Relaxed structures from a DFT study of Rh(CH3)(CO)2 adsorbed on Al/Rh-terminated RhAl(110)

They can include metastable forms and reference structures, such as a clean host or a free molecule. Learned potentials proposed many of the starting structures, and made any amorphous part.

A slab (Al32C3H3O2Rh33), relaxed in rev-vdW-DF2 with the first 32 atoms held:
73
Lattice="10.3569 0 0 -3.4523 9.7646 0 0 0 25" pbc="T T F"
Rh 0.863 1.221 6
Al 3.452 1.221 6
Rh 6.042 1.221 6
Al 8.631 1.221 6
Al 0 3.662 6
Rh 2.589 3.662 6
Al 5.178 3.662 6
Rh 7.768 3.662 6
Rh -0.863 6.103 6
Al 1.726 6.103 6
Rh 4.315 6.103 6
Al 6.905 6.103 6
Al -1.726 8.544 6
Rh 0.863 8.544 6
Al 3.452 8.544 6
Rh 6.042 8.544 6
Al 0 0 8.114
Rh 2.589 0 8.114
Al 5.178 0 8.114
Rh 7.768 0 8.114
Rh -0.863 2.441 8.114
Al 1.726 2.441 8.114
Rh 4.315 2.441 8.114
Al 6.905 2.441 8.114
Al -1.726 4.882 8.114
Rh 0.863 4.882 8.114
Al 3.452 4.882 8.114
Rh 6.042 4.882 8.114
Rh -2.589 7.324 8.114
Al 0 7.324 8.114
Rh 2.589 7.324 8.114
Al 5.179 7.324 8.114
Rh 0.863 1.22 10.181
Al 3.455 1.236 10.236
Rh 6.042 1.221 10.175
Al 8.627 1.206 10.236
Rh 2.549 3.69 10.212
Al 5.166 3.654 10.236
Rh 7.766 3.659 10.185
Rh -0.862 6.104 10.222
Rh 4.315 6.103 10.181
Rh 0.866 8.549 10.183
Rh 6.081 8.515 10.212
Al 3.466 8.552 10.236
Al -0.013 3.651 10.257
Al 1.732 6.116 10.256
Al 6.899 6.087 10.257
Al -1.715 8.554 10.256
Rh 2.598 0.044 12.24
Rh 4.308 2.447 12.241
Rh 9.484 2.395 12.242
Rh 6.002 4.858 12.242
Rh 2.628 7.346 12.24
Rh 4.323 9.76 12.241
Al 10.351 0.004 12.435
Al 1.733 2.433 12.436
Al 8.551 4.769 12.379
Rh 0.874 4.864 12.367
Al 3.457 4.878 12.435
Al 5.168 7.327 12.436
Rh 7.746 7.328 12.368
Al 0.083 7.441 12.361
Al 5.209 0.043 12.458
Al 6.877 2.402 12.46
Rh -0.831 6.151 14.175
C 0.706 4.92 14.482
C -2.507 7.195 14.478
O 1.342 4.346 15.284
O 7.103 7.603 15.285
C -0.653 6.431 16.286
H -0.997 7.437 16.543
H 0.383 6.274 16.6
H -1.312 5.674 16.734

A slab (Al32C3H3O2Rh33), relaxed in rev-vdW-DF2 with the first 32 atoms held:
73
Lattice="10.3569 0 0 -3.4523 9.7646 0 0 0 25" pbc="T T F"
Rh 0.863 1.221 6
Al 3.452 1.221 6
Rh 6.042 1.221 6
Al 8.631 1.221 6
Al 0 3.662 6
Rh 2.589 3.662 6
Al 5.178 3.662 6
Rh 7.768 3.662 6
Rh -0.863 6.103 6
Al 1.726 6.103 6
Rh 4.315 6.103 6
Al 6.905 6.103 6
Al -1.726 8.544 6
Rh 0.863 8.544 6
Al 3.452 8.544 6
Rh 6.042 8.544 6
Al 0 0 8.114
Rh 2.589 0 8.114
Al 5.178 0 8.114
Rh 7.768 0 8.114
Rh -0.863 2.441 8.114
Al 1.726 2.441 8.114
Rh 4.315 2.441 8.114
Al 6.905 2.441 8.114
Al -1.726 4.882 8.114
Rh 0.863 4.882 8.114
Al 3.452 4.882 8.114
Rh 6.042 4.882 8.114
Rh -2.589 7.324 8.114
Al 0 7.324 8.114
Rh 2.589 7.324 8.114
Al 5.179 7.324 8.114
Rh 0.864 1.218 10.18
Rh 6.02 1.242 10.21
Rh 2.627 3.63 10.215
Al 0.009 3.669 10.232
Rh 7.771 3.667 10.184
Rh -0.87 6.107 10.179
Al 1.723 6.093 10.238
Rh 4.312 6.103 10.181
Al 6.905 6.114 10.24
Al -1.732 8.541 10.243
Rh 0.866 8.543 10.191
Rh 6.021 8.558 10.2
Al 3.447 1.203 10.26
Al 8.624 1.215 10.259
Al 5.186 3.673 10.253
Al 3.448 8.55 10.262
Rh -0.831 2.461 12.234
Rh 0.863 4.881 12.238
Rh 6.041 4.912 12.24
Rh 2.587 7.278 12.248
Rh 7.76 7.33 12.252
Rh -0.89 9.749 12.251
Rh 4.303 9.762 12.303
Al 10.351 0.002 12.427
Rh 4.274 2.439 12.413
Al 1.7 2.452 12.427
Al 6.987 2.514 12.358
Al -1.704 4.916 12.449
Al 3.435 4.885 12.429
Al -0.016 7.298 12.448
Al 5.177 7.324 12.417
Al 1.704 9.673 12.392
Rh 6.102 1.464 14.32
C 4.177 2.256 14.398
H 4.288 9.043 14.762
O 3.482 2.373 15.34
C 7.312 0.085 15.373
C 6.753 2.755 15.528
H 8.1 0.555 15.969
H 3.074 9.42 16.019
O 7.221 3.544 16.223
